Relaxed structures from a DFT study of S substituting for Al at the Σ3 (112)[1-10] symmetric tilt grain boundary in CsCl-type RhAl

They can include metastable forms and reference structures, such as a clean host or a free molecule. Learned potentials proposed many of the starting structures, and made any amorphous part.

A slab (Al95Rh96S), relaxed in r2SCAN with the first 24 atoms held:
192
Lattice="8.4246 5.159 0 -8.4246 5.159 0 0 0 41.01" pbc="T T F"
Rh -4.213 4.344 18.525
Rh 0 4.344 18.525
Rh 4.213 4.344 18.525
Rh 0 9.503 18.525
Al 0 1.785 18.557
Al -4.212 6.944 18.557
Al 0 6.944 18.557
Al 4.212 6.944 18.557
Rh -2.107 2.648 19.896
Rh 2.106 2.648 19.896
Al -6.319 5.22 19.896
Al -2.106 5.22 19.896
Al 2.106 5.22 19.896
Al 6.318 5.22 19.896
Rh -2.106 7.807 19.896
Rh 2.106 7.807 19.896
Al 0 1.784 21.236
Al -4.212 6.943 21.236
Al 0 6.943 21.236
Al 4.212 6.943 21.236
Rh -4.213 4.344 21.27
Rh 0 4.344 21.27
Rh 4.213 4.344 21.27
Rh 0 9.503 21.27
Al -4.219 3.425 6.513
Al -0.007 3.425 6.514
Al 4.205 3.425 6.513
Al -0.007 8.584 6.514
Rh -0.007 0.836 6.588
Rh -4.219 5.995 6.588
Rh -0.007 5.995 6.588
Rh 4.205 5.995 6.588
Al -2.114 1.677 7.527
Al 2.099 1.677 7.527
Al -2.114 6.836 7.527
Al 2.099 6.836 7.527
Rh -6.325 4.233 7.652
Rh -2.113 4.233 7.652
Rh 2.099 4.233 7.652
Rh 6.312 4.233 7.652
Rh -0.009 2.571 8.916
Al -4.22 5.156 8.858
Al -0.008 5.156 8.858
Al 4.204 5.156 8.858
Al 8.416 5.156 8.858
Rh -4.221 7.73 8.916
Rh -0.009 7.73 8.916
Rh 4.204 7.73 8.916
Al -2.114 3.442 10.039
Al 2.098 3.442 10.039
Al -2.114 8.601 10.039
Al 2.098 8.601 10.039
Rh -6.326 6.025 10.101
Rh -2.114 6.026 10.102
Rh 2.098 6.026 10.101
Rh 6.31 6.026 10.102
Al -0.007 1.724 11.295
Rh -4.22 4.303 11.305
Rh -0.008 4.303 11.305
Rh 4.205 4.303 11.305
Al -4.219 6.883 11.295
Al -0.007 6.883 11.295
Al 4.205 6.883 11.295
Rh -0.007 9.462 11.305
Rh -2.113 2.602 12.523
Rh 2.099 2.602 12.523
Al -6.325 5.174 12.501
Al -2.112 5.174 12.501
Al 2.1 5.174 12.501
Al 6.312 5.174 12.501
Rh -2.113 7.761 12.523
Rh 2.099 7.761 12.523
Rh -0.005 0.876 13.722
Al -4.217 3.463 13.721
Al -0.005 3.463 13.721
Al 4.207 3.463 13.721
Rh -4.218 6.035 13.722
Rh -0.005 6.035 13.722
Rh 4.207 6.035 13.722
Al -0.005 8.622 13.721
Al -2.11 1.744 14.948
Al 2.102 1.744 14.948
Rh -6.322 4.331 14.946
Rh -2.11 4.331 14.946
Rh 2.102 4.33 14.946
Rh 6.315 4.331 14.946
Al -2.11 6.903 14.948
Al 2.102 6.903 14.948
Rh -4.215 2.608 16.123
Rh -0.003 2.607 16.123
Rh 4.21 2.607 16.123
Rh -0.003 7.767 16.123
Al -0.003 0.034 16.169
Al -4.215 5.193 16.169
Al -0.003 5.193 16.169
Al 4.21 5.193 16.169
Al -2.107 3.477 17.414
Al 2.105 3.477 17.414
Rh -6.32 6.07 17.387
Rh -2.107 6.07 17.387
Rh 2.104 6.069 17.387
Rh 6.317 6.069 17.387
Al -2.107 8.636 17.414
Al 2.105 8.636 17.414
Al -2.107 3.474 22.377
Al 2.105 3.473 22.377
Rh -6.32 6.067 22.407
Rh -2.108 6.067 22.407
Rh 2.105 6.067 22.406
Rh 6.317 6.067 22.406
Al -2.107 8.632 22.378
Al 2.105 8.633 22.378
Al -0.003 0.03 23.625
Al -4.215 5.189 23.627
Al -0.003 5.189 23.625
Al 4.21 5.189 23.624
Rh -4.215 2.605 23.669
Rh -0.003 2.604 23.671
Rh 4.21 2.603 23.672
Rh -0.002 7.763 23.671
Al -2.11 1.736 24.84
Al 2.102 1.736 24.843
Rh 6.315 4.32 24.849
Al -2.11 6.895 24.843
Al 2.103 6.895 24.84
Rh -6.322 4.321 24.851
Rh -2.11 4.321 24.851
Rh 2.102 4.319 24.85
Rh -0.006 0.872 26.069
Al -4.218 3.455 26.075
Al -0.004 3.456 26.076
Al 4.207 3.456 26.074
Rh -4.218 6.027 26.077
Rh -0.005 6.03 26.069
Rh 4.207 6.032 26.065
Al -0.006 8.615 26.076
Rh -2.114 2.587 27.276
Rh 2.101 2.586 27.279
Al -6.326 5.165 27.282
Al -2.112 5.165 27.282
Al 2.099 5.167 27.282
Al 6.312 5.167 27.282
Rh -2.114 7.745 27.278
Rh 2.101 7.746 27.276
Al -0.009 1.72 28.509
Rh -4.22 4.297 28.499
Rh -0.006 4.305 28.489
Rh 4.204 4.313 28.478
Al -4.22 6.885 28.523
Al -0.006 6.88 28.509
Al 4.205 6.878 28.513
Rh -0.01 9.464 28.488
Al -2.114 3.426 29.715
Al 2.098 3.432 29.714
Rh -6.333 6.004 29.691
Rh -2.108 6.005 29.692
Rh 2.1 6.016 29.693
Rh 6.307 6.016 29.693
Al -2.116 8.591 29.713
Al 2.097 8.585 29.715
Rh -0.012 2.567 30.904
Rh -4.222 7.727 30.878
Rh -0.006 7.726 30.903
Rh 4.203 7.71 30.938
Al -4.221 5.139 30.963
Al 4.203 5.118 30.97
Al -0.003 5.151 30.975
Al 8.409 5.151 30.974
Al 2.122 1.721 32.118
Rh -6.34 4.278 32.082
Rh -2.104 4.278 32.081
Rh 2.069 4.299 32.077
Rh 6.337 4.3 32.075
Al -2.141 6.879 32.117
Al -2.112 1.709 32.159
Al 2.092 6.867 32.157
Rh -4.222 5.926 33.32
Rh 4.203 5.852 33.339
Rh 0.047 0.825 33.364
Rh -0.064 5.984 33.364
Al -4.222 3.364 33.471
Al 0.051 3.386 33.511
Al -0.069 8.543 33.511
Rh -2.088 2.585 34.417
Rh 2.302 2.604 34.355
Rh 2.07 7.744 34.417
Rh -2.321 7.763 34.352
Al -6.313 5.164 34.468
Al -2.13 5.164 34.465
Al 2.035 5.2 34.479
Al 6.373 5.2 34.478
S 4.204 3.883 34.917

A slab (Al95Rh96S), relaxed in r2SCAN with the first 24 atoms held:
192
Lattice="8.4246 5.159 0 -8.4246 5.159 0 0 0 41.01" pbc="T T F"
Rh -4.213 4.344 18.525
Rh 0 4.344 18.525
Rh 4.213 4.344 18.525
Rh 0 9.503 18.525
Al 0 1.785 18.557
Al -4.212 6.944 18.557
Al 0 6.944 18.557
Al 4.212 6.944 18.557
Rh -2.107 2.648 19.896
Rh 2.106 2.648 19.896
Al -6.319 5.22 19.896
Al -2.106 5.22 19.896
Al 2.106 5.22 19.896
Al 6.318 5.22 19.896
Rh -2.106 7.807 19.896
Rh 2.106 7.807 19.896
Al 0 1.784 21.236
Al -4.212 6.943 21.236
Al 0 6.943 21.236
Al 4.212 6.943 21.236
Rh -4.213 4.344 21.27
Rh 0 4.344 21.27
Rh 4.213 4.344 21.27
Rh 0 9.503 21.27
Al -0.018 3.436 6.532
Al 4.208 3.407 6.519
Al 0.008 8.596 6.534
Rh -0.048 0.865 6.596
Rh 4.209 5.848 6.577
Rh 0.041 6.024 6.598
Rh -4.216 6.084 6.602
Al -2.171 1.696 7.552
Al 2.079 1.68 7.563
Al -2.087 6.839 7.563
Al 2.164 6.854 7.551
Rh 2.082 4.217 7.674
Rh 6.334 4.217 7.675
Rh -6.332 4.251 7.691
Rh -2.1 4.251 7.691
Al -4.217 5.112 8.828
Rh -0.007 2.556 8.933
Al -0.026 5.139 8.858
Al 4.208 5.148 8.855
Rh -4.216 7.715 8.929
Rh -0.002 7.715 8.934
Rh 4.208 7.734 8.877
Al 0.018 10.298 8.858
Al -2.122 3.431 10.042
Al 2.113 8.591 10.041
Al 2.098 3.433 10.052
Rh -6.315 6.019 10.114
Rh -2.118 6.019 10.114
Rh 2.092 6.01 10.101
Rh 6.325 6.01 10.101
Al -2.107 8.591 10.052
Al 4.208 6.889 11.248
Al -0.003 1.712 11.301
Rh -4.216 4.305 11.315
Rh -0.009 4.294 11.311
Rh 4.208 4.298 11.304
Al -4.217 6.875 11.3
Al -0.005 6.871 11.302
Rh 0.001 9.453 11.311
Rh -2.113 2.591 12.523
Rh 2.103 2.593 12.528
Al -6.321 5.165 12.508
Al -2.111 5.165 12.508
Al 2.102 5.167 12.501
Al 6.315 5.167 12.5
Rh 2.105 7.75 12.522
Rh -2.111 7.752 12.528
Rh -0.003 0.869 13.727
Al -4.215 3.456 13.717
Al -0.006 3.455 13.721
Al 4.209 3.459 13.721
Rh -4.215 6.031 13.73
Rh -0.003 6.028 13.727
Rh 4.209 6.03 13.712
Al -0.001 8.615 13.721
Al -2.11 1.739 14.947
Rh -6.32 4.324 14.949
Rh -2.109 4.325 14.949
Rh 2.104 4.325 14.946
Rh 6.316 4.325 14.945
Al 2.105 6.898 14.947
Al 2.103 1.739 14.951
Al -2.108 6.898 14.951
Rh -4.214 2.604 16.122
Rh -0.002 2.605 16.125
Rh 4.211 2.606 16.126
Rh -0.002 7.763 16.125
Al -0.002 0.031 16.17
Al -4.214 5.19 16.17
Al -0.001 5.19 16.17
Al 4.211 5.191 16.164
Al -2.107 3.474 17.415
Al 2.106 3.475 17.414
Rh -6.319 6.068 17.389
Rh -2.107 6.068 17.39
Rh 2.106 6.068 17.387
Rh 6.317 6.068 17.387
Al -2.107 8.634 17.414
Al 2.105 8.633 17.414
Al -2.107 3.472 22.377
Al 2.106 3.472 22.377
Rh -6.32 6.065 22.407
Rh -2.107 6.065 22.407
Rh 2.105 6.065 22.407
Rh 6.317 6.066 22.407
Al -2.107 8.631 22.377
Al 2.105 8.631 22.377
Al -0.003 0.027 23.625
Al -4.215 5.186 23.625
Al -0.002 5.186 23.625
Al 4.21 5.186 23.625
Rh -4.215 2.601 23.672
Rh -0.002 2.601 23.672
Rh 4.21 2.601 23.671
Rh -0.002 7.76 23.671
Al -2.11 1.733 24.841
Al 2.103 1.732 24.84
Al -2.11 6.892 24.84
Al 2.103 6.891 24.841
Rh -6.322 4.315 24.852
Rh -2.11 4.316 24.852
Rh 2.103 4.316 24.851
Rh 6.315 4.317 24.85
Rh -0.005 0.867 26.072
Al -4.217 3.452 26.075
Al -0.004 3.452 26.075
Al 4.208 3.452 26.075
Rh -4.217 6.026 26.07
Rh -0.004 6.026 26.071
Rh 4.208 6.026 26.073
Al -0.005 8.611 26.075
Rh -2.112 2.579 27.283
Rh 2.101 2.58 27.279
Al -6.324 5.16 27.281
Al -2.112 5.16 27.28
Al 2.101 5.16 27.282
Al 6.312 5.16 27.282
Rh -2.112 7.739 27.279
Rh 2.101 7.738 27.284
Al -0.006 1.714 28.509
Rh -4.219 4.299 28.491
Rh -0.005 4.301 28.49
Rh 4.205 4.302 28.491
Al -4.219 6.873 28.509
Al -0.007 6.873 28.509
Al 4.205 6.873 28.512
Rh -0.009 9.46 28.49
Al -2.112 3.42 29.714
Al 2.099 3.42 29.711
Rh -6.326 5.998 29.7
Rh -2.113 5.998 29.7
Rh 2.101 6.002 29.709
Rh 6.308 6.002 29.708
Al -2.115 8.579 29.71
Al 2.097 8.579 29.714
Rh -0.004 2.565 30.902
Rh -4.221 7.724 30.906
Rh -0.014 7.724 30.903
Rh 4.204 7.717 30.928
Al -4.22 5.142 30.963
Al -0.006 5.139 30.968
Al 4.204 5.138 30.981
Al -0.011 10.299 30.968
Al 2.102 1.688 32.145
Rh -6.339 4.253 32.097
Rh -2.103 4.253 32.097
Rh 2.105 4.262 32.095
Rh 6.302 4.262 32.095
Al -2.12 6.847 32.145
Al -2.119 1.679 32.154
Al 2.103 6.837 32.154
Rh -0.006 0.79 33.343
Rh -4.221 5.925 33.34
Rh -0.011 5.949 33.344
Al -4.22 3.431 33.438
Rh 4.206 5.883 33.448
Al -0.023 3.375 33.508
Al 4.204 3.353 33.501
Al 0.006 8.534 33.508
Rh 2.093 2.522 34.422
Rh -2.11 7.68 34.42
Rh -2.158 2.464 34.454
Al 6.4 5.05 34.5
Al -6.321 5.106 34.498
Al -2.122 5.105 34.5
Al 2.01 5.052 34.497
Rh 2.143 7.628 34.452
S 4.204 7.308 35.56
